Relaxed structures: amorphous SiO2/HfO2 with an oxide layer of 75% Sc and 25% Te

Each slab has the added oxide between SiO2 below and HfO2 above. Learned potentials melted, quenched and relaxed it. DFT then relaxed only its middle, for up to 12 steps.

A slab (Hf24O109Sc6Si24Te2), relaxed in r2SCAN:
165
Lattice="10.5 0 0 0 10.5 0 0 0 29" pbc="T T F"
O 0.84 8.941 5.197
O 9.098 7.178 5.439
O 5.346 7.885 5.516
O 3.725 9.862 5.46
O 8.989 4.465 5.702
O 6.382 10.398 5.651
O 1.665 0.791 5.764
O 8.192 1.866 5.856
O 2.261 3.598 5.928
O 4.191 5.452 5.892
O 6.791 5.821 5.917
Si 2.143 9.735 5.901
Si 9.937 8.491 5.976
Si 5.168 9.394 6.084
O 8.937 9.77 6.066
Si 8.383 5.905 6.186
Si 5.375 6.476 6.314
Si 7.77 0.373 6.365
Si 1.586 2.216 6.526
Si 9.028 3.075 6.553
O 0.037 2.566 6.732
Si 2.922 4.879 6.72
O 1.899 6.135 6.959
O 2.336 8.826 7.262
O 10.449 7.977 7.43
Si 1.474 7.513 7.739
O 5.347 9.317 7.712
O 8.534 5.994 7.811
O 2.355 1.893 7.912
O 5.153 6.781 7.912
O 7.542 0.557 7.96
O 8.458 3.424 8.051
O 3.437 4.273 8.151
Si 5.214 8.133 8.827
Si 8.52 4.809 8.921
Si 2.932 2.97 8.966
O 9.873 1.495 9.219
Si 8.351 0.885 9.34
O 1.65 7.222 9.327
O 9.901 5.088 9.735
O 3.878 8.392 9.696
O 4.113 2.445 9.908
O 1.563 3.104 9.885
O 7.3 4.845 9.963
O 6.359 7.985 9.96
O 7.404 1.932 10.142
O 8.534 10.068 10.278
Si 0.297 2.188 10.372
Si 2.541 7.933 10.473
O 1.711 9.131 11.135
O 9.885 3.135 11.321
Si 10.118 4.756 11.326
O 0.738 1.042 11.395
Si 4.027 1.986 11.473
O 3.264 0.585 11.628
Si 7.365 4.967 11.583
Si 6.37 7.749 11.573
Si 7.024 2.003 11.703
O 2.951 7.01 11.777
O 5.506 1.532 11.931
Si 8.503 9.89 11.902
O 0.947 5.206 12.023
O 6.372 6.167 11.965
Si 1.808 10.491 11.995
O 8.834 5.405 12.1
O 7.038 3.532 12.24
O 7.569 8.6 12.189
O 3.454 3.155 12.395
O 5.087 8.262 12.38
O 7.893 0.856 12.466
O 9.789 9.687 12.78
Sc 2.574 4.783 12.969
Si 3.818 7.577 13.101
O 1.595 10.492 13.583
O 3.796 6.174 13.937
Sc 10.165 0.693 14.085
O 3.384 8.711 14.118
Te 5.288 0.521 14.548
O 9.635 2.556 14.539
O 6.236 2.076 14.92
O 2.137 4.331 14.896
O 8.447 0.275 15.223
O 3.67 0.99 15.43
O 7.926 7.237 15.372
Sc 2.044 9.409 15.386
Te 8.965 5.681 15.496
Hf 8.2 2.26 15.767
O 1.447 7.471 15.754
O 0.621 0.263 15.865
O 7.74 4.328 15.892
Hf 2.928 6.042 15.922
Sc 2.793 2.787 15.998
Sc 8.048 9.103 16.108
O 5.966 10.126 16.09
O 4.092 4.132 16.667
O 4.42 7.081 16.69
O 9.4 6.032 17.305
O 9.38 1.868 17.454
O 9.59 9.149 17.526
O 1.788 2.087 17.654
O 6.918 2.216 17.683
O 1.861 5.814 17.668
O 1.737 9.223 17.738
Hf 0.361 0.481 17.837
Sc 0.456 7.427 17.81
O 7.05 9.004 17.903
Hf 5.828 0.394 18.07
Hf 5.575 3.807 18.081
O 6.509 5.656 18.069
Hf 5.554 7.507 18.238
O 4.485 1.821 18.417
O 4.547 9.472 18.578
Hf 8.372 2.234 19.305
Hf 8.233 5.647 19.313
Hf 2.775 2.339 19.39
O 9.272 3.975 19.351
O 4.068 4.124 19.365
Hf 2.697 5.598 19.446
O 9.443 7.324 19.433
Hf 2.811 9.007 19.41
Hf 8.453 9.074 19.413
O 9.526 0.383 19.514
O 4.039 7.174 19.473
O 1.889 0.424 19.768
O 6.899 0.408 19.768
O 6.794 3.758 19.822
O 1.536 7.418 19.801
O 1.6 3.903 19.911
O 6.915 7.448 19.898
O 2.792 2.144 21.508
O 8.041 2.155 21.5
O 2.794 5.649 21.507
O 8.044 5.641 21.5
O 2.79 9.146 21.508
O 8.038 9.143 21.499
O 0.266 2.148 21.694
O 5.514 2.148 21.695
O 0.269 5.649 21.699
O 5.517 5.646 21.693
O 0.264 9.148 21.694
O 5.513 9.148 21.695
Hf 1.383 0.397 21.99
Hf 6.63 0.398 21.983
Hf 1.386 3.897 21.99
Hf 6.637 3.897 21.985
Hf 1.385 7.398 21.992
Hf 6.633 7.397 21.982
Hf 4.052 2.146 23.09
Hf 9.299 2.147 23.084
Hf 4.054 5.645 23.088
Hf 9.298 5.645 23.086
Hf 4.048 9.146 23.091
Hf 9.297 9.146 23.083
O 8.007 0.399 23.448
O 2.757 0.396 23.462
O 5.2 0.397 23.515
O 10.447 0.397 23.512
O 2.763 3.899 23.46
O 5.204 3.896 23.513
O 8.01 3.899 23.461
O 10.451 3.895 23.514
O 2.76 7.399 23.464
O 5.202 7.396 23.512
O 8.008 7.394 23.452
O 10.449 7.398 23.515

A slab (Hf24O109Sc6Si24Te2), relaxed in r2SCAN:
165
Lattice="10.5 0 0 0 10.5 0 0 0 29" pbc="T T F"
O 9.739 0.756 5.219
O 1.187 9.284 5.349
O 9.006 8.667 5.547
O 8.738 3.546 5.646
O 8.251 6.157 5.631
Si 10.173 9.781 5.805
O 3.973 8.956 5.948
O 2.245 6.961 6.006
O 6.047 0.08 6.064
Si 9.345 2.083 6.13
O 5.645 2.652 6.156
O 3.972 4.904 6.155
O 6.487 8.022 6.217
Si 2.411 8.58 6.221
Si 8.047 7.609 6.344
Si 8.325 4.835 6.568
Si 5.438 9.182 6.624
O 3.032 2.526 6.674
O 0.265 2.458 6.796
Si 4.377 3.445 6.787
Si 6.451 1.424 6.868
Si 2.793 5.747 6.934
O 8.058 1.578 6.99
Si 1.647 2.975 7.428
O 1.712 4.614 7.406
O 6.914 4.845 7.415
O 10.213 9.863 7.426
O 9.506 5.06 7.68
O 2.159 9.079 7.757
O 8.411 7.379 7.953
O 3.34 6.514 8.247
O 4.755 3.789 8.348
O 0.404 7.352 8.35
O 5.422 9.258 8.267
O 5.941 1.275 8.401
Si 0.667 8.96 8.37
Si 9.608 6.411 8.579
Si 6.05 4.673 8.796
O 1.731 2.239 8.857
Si 5.539 0.022 9.32
O 4.077 0.383 9.894
Si 3.002 6.179 9.868
O 0.533 9.388 9.909
O 2.328 4.681 10.007
O 6.764 4.789 10.123
O 9.54 5.924 10.123
Si 1.684 3.178 10.204
O 2.141 7.403 10.51
O 6.673 10.453 10.484
O 0.14 3.493 10.599
O 4.362 6.122 10.725
Si 1.428 8.738 11.106
O 2.446 2.174 11.23
Si 9.825 4.756 11.242
Si 3.309 0.762 11.259
O 6.531 2.443 11.45
Si 7.362 0.986 11.574
O 8.935 1.299 11.581
O 2.371 9.961 11.583
O 8.484 4.254 12.033
Si 6.912 3.811 12.294
O 0.271 5.341 12.424
Si 4.505 5.823 12.366
O 0.544 8.33 12.396
O 4.292 0.884 12.495
O 5.945 5.085 12.543
O 3.326 4.825 12.825
O 7.173 0.448 13.116
O 4.379 7.192 13.207
Sc 9.403 1.495 13.519
Sc 1.641 4.34 13.607
O 6.893 3.138 13.832
Sc 5.601 1.302 13.931
O 0.662 2.616 13.905
Si 0.455 8.884 13.935
O 10.265 10.317 14.036
Te 9.365 6.08 14.272
Te 2.601 0.546 14.358
O 3.724 2.335 14.647
O 1.963 8.987 14.583
O 10.097 7.756 14.776
Sc 4.063 8.039 14.921
O 4.222 10.199 14.92
O 0.313 5.142 15.015
O 8.985 2.46 15.43
O 5.699 7.38 15.842
O 6.002 1.545 15.899
Sc 0.337 2.967 15.908
Sc 7.165 3.24 15.87
O 8.436 5.722 15.899
O 1.771 1.035 16.023
Si 3.758 3.277 15.983
O 2.321 4.075 15.969
O 5.085 4.24 15.965
O 3.249 6.813 16.455
Hf 5.238 6.037 17.107
O 3.795 2.346 17.371
O 0.128 4.423 17.624
Hf 1.93 5.813 17.608
Hf 5.508 0.859 17.687
O 0.1 1.875 17.744
O 7.467 2.163 17.741
O 0.175 6.972 17.708
O 7.059 4.841 17.762
O 3.737 10.13 17.843
O 7.168 10.062 17.833
Hf 9.015 5.752 17.873
O 0.153 9.881 17.864
Hf 1.865 0.613 18.014
O 3.712 4.992 18.131
Hf 8.927 0.742 18.265
O 5.406 7.491 18.709
O 2.178 7.384 19.038
O 8.599 7.382 18.989
Hf 0.224 8.406 19.172
O 5.434 2.095 19.279
Hf 0.233 3.239 19.338
Hf 3.757 3.408 19.317
Hf 7.13 3.419 19.328
Hf 3.742 8.659 19.285
Hf 7.067 8.665 19.293
O 2.037 2.087 19.369
O 8.979 2.061 19.727
O 1.808 4.612 19.716
O 8.958 4.633 19.669
O 1.915 9.804 19.729
O 5.425 9.844 19.823
O 8.911 9.812 19.768
O 5.471 4.531 19.881
O 0.159 3.43 21.419
O 3.684 3.431 21.421
O 7.172 3.429 21.424
O 0.174 8.681 21.417
O 3.694 8.683 21.414
O 7.184 8.68 21.419
O 0.175 0.709 21.61
O 3.679 0.71 21.608
O 7.178 0.71 21.617
O 0.176 5.956 21.617
O 3.682 5.958 21.618
O 7.178 5.959 21.623
Hf 5.429 4.845 21.91
Hf 8.924 4.844 21.907
Hf 1.926 4.85 21.901
Hf 1.928 10.1 21.894
Hf 5.43 10.095 21.898
Hf 8.925 10.095 21.9
Hf 0.171 2.182 23.002
Hf 3.676 2.181 23.003
Hf 7.174 2.182 23.009
Hf 0.18 7.434 23.003
Hf 3.684 7.436 23.002
Hf 7.182 7.436 23.009
O 1.925 1.041 23.42
O 5.421 1.035 23.425
O 8.926 1.036 23.427
O 1.918 3.48 23.369
O 5.423 3.478 23.387
O 8.917 3.479 23.385
O 1.931 6.294 23.426
O 5.429 6.29 23.434
O 8.933 6.288 23.431
O 1.935 8.734 23.366
O 5.434 8.732 23.377
O 8.93 8.731 23.38

A slab (Hf24O109Sc6Si24Te2), relaxed in r2SCAN:
165
Lattice="10.5 0 0 0 10.5 0 0 0 29" pbc="T T F"
O 8.508 2.124 5.336
O 8 7.351 5.347
O 0.157 7.94 5.303
O 2.84 7.321 5.386
O 0.565 1.267 5.49
O 2.162 9.77 5.5
O 5.884 2.443 5.575
O 5.411 6.386 5.551
O 3.276 1.653 5.707
O 7.429 4.682 5.704
O 9.048 9.944 5.702
Si 1.643 8.293 5.883
Si 9.534 1 5.969
Si 7.337 3.072 6.01
Si 6.974 6.236 6.022
Si 9.2 8.319 5.953
Si 1.981 0.748 6.116
Si 3.934 6.487 6.245
Si 4.66 1.943 6.525
O 3.195 5.057 6.47
O 4.979 0.571 7.341
O 1.437 8.235 7.48
O 9.583 1.3 7.572
O 7.467 2.858 7.617
O 4.41 3.12 7.614
O 7.012 6.582 7.624
O 9.196 7.953 7.556
O 4.149 7.168 7.687
O 1.915 0.639 7.761
Si 3.121 4.091 7.758
O 1.792 3.168 7.89
O 7.395 0.229 8.188
Si 8.22 1.629 8.376
Si 5.835 0.018 8.594
Si 8.152 7.243 8.584
O 2.538 5.474 8.727
Si 1.824 7.061 8.744
O 5.283 9.081 8.828
Si 1.863 1.843 8.853
Si 4.482 7.751 9.154
O 8.727 5.935 9.444
O 2.967 7.938 9.687
O 5.604 1.018 9.838
O 0.578 1.76 9.83
O 7.639 8.263 9.752
O 8.356 1.9 9.912
O 3.125 1.98 9.86
O 0.702 7.058 9.862
O 5.375 7.174 10.382
O 10.478 4.154 10.712
Si 9.14 5.117 10.796
Si 6.572 8.152 10.988
Si 0.33 2.622 11.197
O 7.91 4.072 11.208
Si 5.711 0.72 11.407
Si 8.112 2.477 11.39
Si 3.221 2.285 11.457
Sc 1.739 7.619 11.533
O 6.027 9.627 11.512
O 3.817 3.767 11.72
O 1.702 2.342 12.04
O 4.268 1.159 12.065
O 6.879 1.651 12.06
O 9.55 2.154 12.093
O 9.299 6.063 12.101
O 7.173 7.539 12.322
O 2.256 5.97 12.52
O 0.468 8.642 12.535
O 3.304 8.461 12.711
Si 3.35 4.816 12.873
Si 8.281 6.715 13.195
O 4.615 5.594 13.516
O 2.575 4.154 14.142
O 7.476 5.714 14.133
O 9.134 7.707 14.139
Si 10.498 8.588 14.053
Te 4.27 9.171 14.087
Sc 2.454 6.406 14.806
O 10.283 10.026 14.76
O 3.024 10.283 14.909
O 6.045 3.279 15.02
Hf 5.82 5.203 15.097
O 1.159 8.002 15.086
O 4.032 7.758 15.348
Te 5.704 1.534 15.722
Sc 2.618 3.844 16.089
O 3.945 5.378 16.126
Sc 9.042 0.068 16.282
O 7.602 1.595 16.256
O 3.991 2.304 16.272
Hf 1.481 10.06 16.253
O 0.497 1.318 16.39
O 1.471 5.642 16.352
O 6.209 6.29 16.789
O 8.02 9.016 16.836
Hf 4.237 7.106 17.468
O 0.058 9.216 17.492
O 5.637 0.81 17.626
Sc 0.638 7.08 17.568
O 2.529 8.237 17.698
O 9.266 6.406 17.837
O 2.373 0.479 17.866
Hf 7.513 7.442 17.888
O 2.208 3.223 18.008
O 5.885 3.316 18.015
O 5.609 8.416 18.026
O 9.323 3.346 18.086
O 9.212 0.816 18.2
Sc 3.98 1.93 18.348
Hf 0.485 1.942 18.354
Hf 7.523 2.055 18.391
O 4.036 5.706 18.938
O 0.782 5.778 19.183
Hf 9.303 4.868 19.347
O 7.371 5.815 19.362
Hf 5.798 4.589 19.5
Hf 2.375 9.624 19.463
Hf 9.527 9.726 19.462
Hf 5.699 9.865 19.478
Hf 2.3 4.56 19.552
O 4.057 0.477 19.726
O 7.258 0.614 19.709
O 7.767 8.518 19.731
O 0.655 0.519 19.768
O 0.594 8.462 19.93
O 0.606 3.333 19.979
O 4.046 3.311 19.966
O 7.57 3.369 19.981
O 4.013 8.471 20
O 2.33 4.424 21.593
O 5.827 4.431 21.59
O 9.328 4.425 21.588
O 2.33 9.672 21.591
O 5.828 9.68 21.588
O 9.325 9.676 21.589
O 2.327 1.895 21.784
O 5.827 1.903 21.782
O 9.328 1.898 21.784
O 2.327 7.145 21.786
O 9.328 7.148 21.779
O 5.827 7.153 21.789
Hf 0.579 3.012 22.074
Hf 4.077 3.015 22.073
Hf 7.578 3.016 22.071
Hf 0.578 8.261 22.071
Hf 4.076 8.264 22.076
Hf 7.578 8.266 22.072
Hf 2.327 0.426 23.176
Hf 5.827 0.429 23.172
Hf 9.326 0.427 23.174
Hf 2.327 5.675 23.177
Hf 5.827 5.679 23.177
Hf 9.327 5.678 23.171
O 0.577 4.382 23.545
O 4.079 4.383 23.548
O 7.578 4.384 23.545
O 0.576 9.632 23.542
O 4.079 9.633 23.549
O 7.578 9.634 23.547
O 0.577 1.573 23.603
O 4.077 1.575 23.6
O 7.576 1.577 23.597
O 0.575 6.824 23.6
O 4.075 6.825 23.604
O 7.58 6.826 23.599

A slab (Hf24O109Sc6Si24Te2), relaxed in r2SCAN:
165
Lattice="10.5 0 0 0 10.5 0 0 0 29" pbc="T T F"
O 2.934 7.616 5.082
O 2.021 5.082 5.235
O 2.283 10.496 5.45
O 10.009 3.853 5.601
O 4.697 5.555 5.64
Si 3.159 6.142 5.766
O 1.854 2.555 5.855
O 7.084 4.106 5.856
Si 1.091 3.98 6.033
Si 2.674 8.983 5.963
O 6.705 0.15 6.214
Si 2.622 1.268 6.434
O 4.266 1.364 6.421
Si 8.585 3.684 6.447
O 9.384 10.019 6.41
Si 6.032 5.204 6.53
O 4.204 9.258 6.541
Si 5.177 0.056 6.82
O 8.49 2.088 6.791
O 6.965 6.523 6.783
O 1.292 8.655 6.795
Si 8.154 0.487 6.941
O 9.471 7.399 7.013
Si 10.236 8.835 7.206
O 2.877 6.383 7.353
O 1.141 4.42 7.6
O 8.774 4.814 7.627
Si 8.352 6.4 7.646
O 2.164 1.002 7.993
O 5.543 4.683 8.003
Si 2.068 5.465 8.416
O 5.476 10.496 8.383
O 8.065 0.122 8.52
O 10.206 9.215 8.787
O 4.152 2.505 8.961
Si 4.604 4.039 9.201
O 8.016 6.645 9.212
O 1.057 6.399 9.287
Si 3.025 1.417 9.366
O 3.19 4.825 9.353
O 6.708 8.751 9.529
Si 9.267 10.317 9.542
Te 6.134 7.012 9.799
O 10.19 1.112 9.934
Si 5.378 9.832 9.871
O 3.681 0.139 10.129
O 1.99 2.036 10.479
O 5.421 4.237 10.535
O 4.599 8.482 10.542
O 8.751 9.819 10.95
O 6.151 0.218 10.996
Te 0.416 7.062 10.953
Si 0.718 1.323 11.149
O 6.515 6.382 11.536
O 1.985 7.736 11.619
O 0.48 5.415 11.815
Sc 3.212 9.325 11.782
Si 6.087 4.789 11.938
Si 7.463 10.297 11.867
O 1.194 10.409 11.989
O 7.407 3.951 12.161
O 0.122 1.879 12.597
O 7.251 8.875 12.604
O 7.853 1.015 12.777
O 5.014 4.817 13.103
O 3.768 10.193 13.409
Si 0.55 0.502 13.457
Sc 8.293 2.842 13.476
Si 0.615 5.096 13.469
O 2.093 4.568 13.701
O 9.791 4.193 13.775
O 3.75 2.275 14.076
O 5.416 7.943 14.089
Si 7.006 8.278 14.062
O 9.82 10.271 14.173
O 0.274 6.362 14.421
Si 3.412 0.804 14.529
O 1.682 0.563 14.605
Hf 3.871 4.191 14.634
O 7.915 7.068 14.564
O 7.528 3.99 15.026
O 7.33 9.567 15.077
Si 8.591 0.105 15.223
O 8.213 1.651 15.299
Hf 8.832 5.429 15.316
Si 4.745 7.511 15.486
O 4.764 5.933 15.725
O 3.269 8.069 15.859
O 3.686 0.457 16.087
O 5.139 3.468 16.198
O 2.727 4.567 16.339
Sc 1.364 6.131 16.334
O 10.388 4.698 16.356
O 0.681 8.095 16.447
Sc 1.998 9.598 16.468
Hf 7.01 2.922 16.733
O 5.652 8.285 16.652
O 8.983 10.161 16.754
O 6.285 0.934 17.269
O 8.05 5.133 17.364
Hf 7.142 9.433 17.556
Hf 4.283 4.644 17.691
O 8.597 2.579 17.931
O 2.796 6.515 17.962
O 0.695 10.198 17.978
O 0.649 2.698 18.131
O 3.563 2.668 18.143
Sc 10.095 8.216 18.053
Hf 4.467 0.899 18.182
O 8.048 7.696 18.243
Hf 4.27 7.928 18.236
O 3.158 9.71 18.236
Sc 9.692 1.024 18.345
Hf 9.843 4.243 18.266
O 0.169 6.225 18.284
O 5.456 6.262 18.425
O 6.141 3.67 18.623
O 5.718 9.376 19.019
Hf 7.267 5.957 19.209
O 8.292 10.163 19.24
Hf 2.042 2.947 19.527
O 0.925 8.17 19.63
O 3.276 4.656 19.693
Hf 1.76 6.322 19.707
Hf 1.558 10.057 19.838
O 2.966 1.131 19.934
O 5.569 1.23 20.033
O 8.463 4.314 19.952
O 0.261 1.168 20.14
O 0.636 4.534 20.072
O 3.694 7.748 20.07
Hf 6.673 3.152 20.566
Hf 6.831 10.105 20.778
O 5.99 5.15 20.868
O 8.41 6.563 21.09
O 7.832 1.591 21.183
O 6.349 7.926 21.46
O 2.822 9.735 21.459
O 2.457 3.091 21.584
O 2.676 6.35 21.599
O 0.333 9.71 21.582
Hf 4.033 1.098 21.721
Hf 9.672 4.778 21.838
O 0.218 6.569 21.837
Hf 9.639 0.956 21.873
O 5.081 2.917 21.873
Hf 3.976 4.711 21.898
Hf 4.264 8.135 21.907
O 10.328 2.874 22.078
O 5.26 10.059 22.145
Hf 9.335 8.078 22.244
O 8.332 9.871 22.242
O 7.763 4.291 22.618
Hf 6.889 6.155 22.697
O 4.894 6.302 22.959
Hf 1.64 9.808 23.172
Hf 1.464 2.923 23.278
Hf 1.579 6.461 23.297
O 2.852 1.14 23.384
O 2.933 8.186 23.538
O 0.348 0.958 23.566
O 2.845 4.566 23.607
O 0.369 4.749 23.619
O 8.165 7.282 23.649
O 0.406 8.219 23.722

A slab (Hf24O109Sc6Si24Te2), relaxed in r2SCAN:
165
Lattice="10.5 0 0 0 10.5 0 0 0 29" pbc="T T F"
O 0.076 7.246 5.092
O 2.615 6.814 5.268
O 7.717 6.801 5.621
O 3.907 4.44 5.672
O 1.752 9.341 5.733
O 5.443 2.107 5.758
O 6.523 4.466 5.809
Si 1.427 7.761 5.843
O 3.986 0.092 5.918
O 5.176 6.732 5.91
Si 9.23 7.217 6.021
Si 3.738 6.014 6.1
O 6.92 10.473 6.104
Si 5.208 3.607 6.235
O 9.103 8.836 6.207
Si 5.449 0.635 6.438
Si 6.545 5.991 6.377
Si 2.524 10.424 6.665
O 1.488 1.186 6.891
Si 8.323 10.082 6.874
O 9.348 0.839 7.076
O 10.342 3.313 7.105
O 9.539 5.99 7.065
O 1.266 7.563 7.46
Si 0.108 1.765 7.586
O 3.376 6.123 7.685
O 5.057 3.62 7.852
Si 10.142 4.735 7.886
O 6.45 5.825 8.028
O 5.37 0.556 8.057
O 2.964 9.984 8.184
O 7.96 9.428 8.301
O 1.083 5.178 8.496
Si 2.001 6.512 8.456
Si 5.653 4.68 8.915
Si 4.172 0.146 9.063
O 0.279 1.818 9.212
O 9.182 4.517 9.161
O 3.764 1.568 9.741
Si 8.657 9.406 9.75
O 6.701 3.842 9.807
O 1.936 7.25 9.871
O 10.191 8.846 9.892
O 4.62 5.26 10.039
O 8.491 0.467 10.168
O 4.47 9.64 10.336
Si 9.696 4.892 10.649
Si 0.591 7.714 10.713
Si 0.473 2.273 10.761
O 10.109 6.411 10.815
O 7.732 8.546 10.754
O 0.471 3.902 10.943
Si 3.374 1.881 11.281
O 1.788 1.625 11.399
Si 7.07 3.766 11.358
Si 8.411 1.117 11.644
Si 4.322 4.876 11.613
O 7.206 2.198 11.717
O 3.624 3.41 11.671
O 8.459 4.546 11.653
O 9.823 1.853 11.818
Si 4.513 9.773 11.986
O 1.109 8.112 12.147
O 4.192 0.866 12.25
O 5.852 4.431 12.266
Si 7.534 8.968 12.301
O 3.468 5.972 12.36
O 5.983 9.351 12.525
O 8.287 10.381 12.665
O 3.63 8.908 13.026
O 8.145 7.792 13.185
Hf 2.386 7.311 13.534
Te 0.197 4.017 14.012
O 0.967 5.722 14.235
Sc 5.856 3.434 14.429
O 7.38 2.138 14.479
O 1.667 3.134 14.675
Si 7.962 7.761 14.818
O 4.337 4.92 14.908
O 6.353 7.494 14.95
O 1.053 8.121 14.961
O 3.619 7.236 15.167
Hf 4.706 8.912 15.306
O 8.887 6.559 15.432
O 8.351 9.205 15.391
O 6.782 4.779 15.514
O 10.036 0.855 15.615
O 4.569 2.597 15.612
O 5.851 0.036 15.703
Hf 7.879 0.711 15.708
O 9.888 3.957 15.727
O 2.974 10.002 15.688
Sc 0.921 9.808 16.013
Hf 3.075 4.021 16.132
Hf 0.308 6.666 16.244
Hf 5.373 6.153 16.291
Sc 3.939 1.024 16.502
Sc 0.376 2.246 16.838
Hf 8.226 4.731 16.865
O 2.354 2.239 16.962
O 1.622 5.281 16.986
O 7.986 2.458 17.133
O 5.136 8.121 17.128
O 0.14 8.398 17.36
O 4.302 4.864 17.618
O 6.955 6.112 17.668
O 9.717 5.82 17.796
O 7.88 10.481 17.803
O 0.555 0.434 17.942
O 4.611 0.127 18.098
Sc 6.207 9.376 18.42
Hf 9.419 9.488 18.588
O 0.309 3.01 18.814
O 7.984 4.157 18.88
Te 7.669 2.32 19.083
Sc 0.7 4.997 19.139
O 5.797 2.613 19.204
O 8.009 8.177 19.156
O 3.21 2.687 19.57
Hf 4.271 4.422 19.589
Hf 7.84 6.18 19.664
Hf 4.385 1.054 19.823
Hf 1.034 1.331 19.75
O 2.562 5.242 20.057
O 9.88 0.118 20.155
O 2.591 0.157 20.183
O 6.031 5.37 20.204
O 6.067 10.418 20.172
O 9.635 5.495 20.272
O 0.873 1.407 21.872
O 4.363 1.407 21.872
O 7.869 1.402 21.869
O 7.869 6.649 21.851
O 0.876 6.654 21.853
O 4.359 6.655 21.854
O 7.871 9.375 22.048
O 0.871 4.125 22.065
O 4.371 4.126 22.065
O 7.87 4.12 22.055
O 0.874 9.379 22.055
O 4.369 9.38 22.055
Hf 2.62 5.242 22.343
Hf 6.121 5.237 22.339
Hf 9.621 5.236 22.339
Hf 6.121 10.493 22.347
Hf 9.622 10.492 22.348
Hf 2.621 10.498 22.352
Hf 0.873 7.902 23.439
Hf 4.369 7.904 23.44
Hf 7.871 7.901 23.434
Hf 0.871 2.655 23.459
Hf 4.371 2.656 23.458
Hf 7.871 2.653 23.455
O 2.62 1.36 23.834
O 6.121 1.357 23.825
O 9.621 1.355 23.827
O 2.619 6.61 23.818
O 6.119 6.608 23.805
O 9.622 6.605 23.807
O 2.621 3.805 23.878
O 6.124 3.802 23.877
O 9.617 3.8 23.876
O 6.123 9.048 23.866
O 9.62 9.046 23.864
O 2.621 9.052 23.871
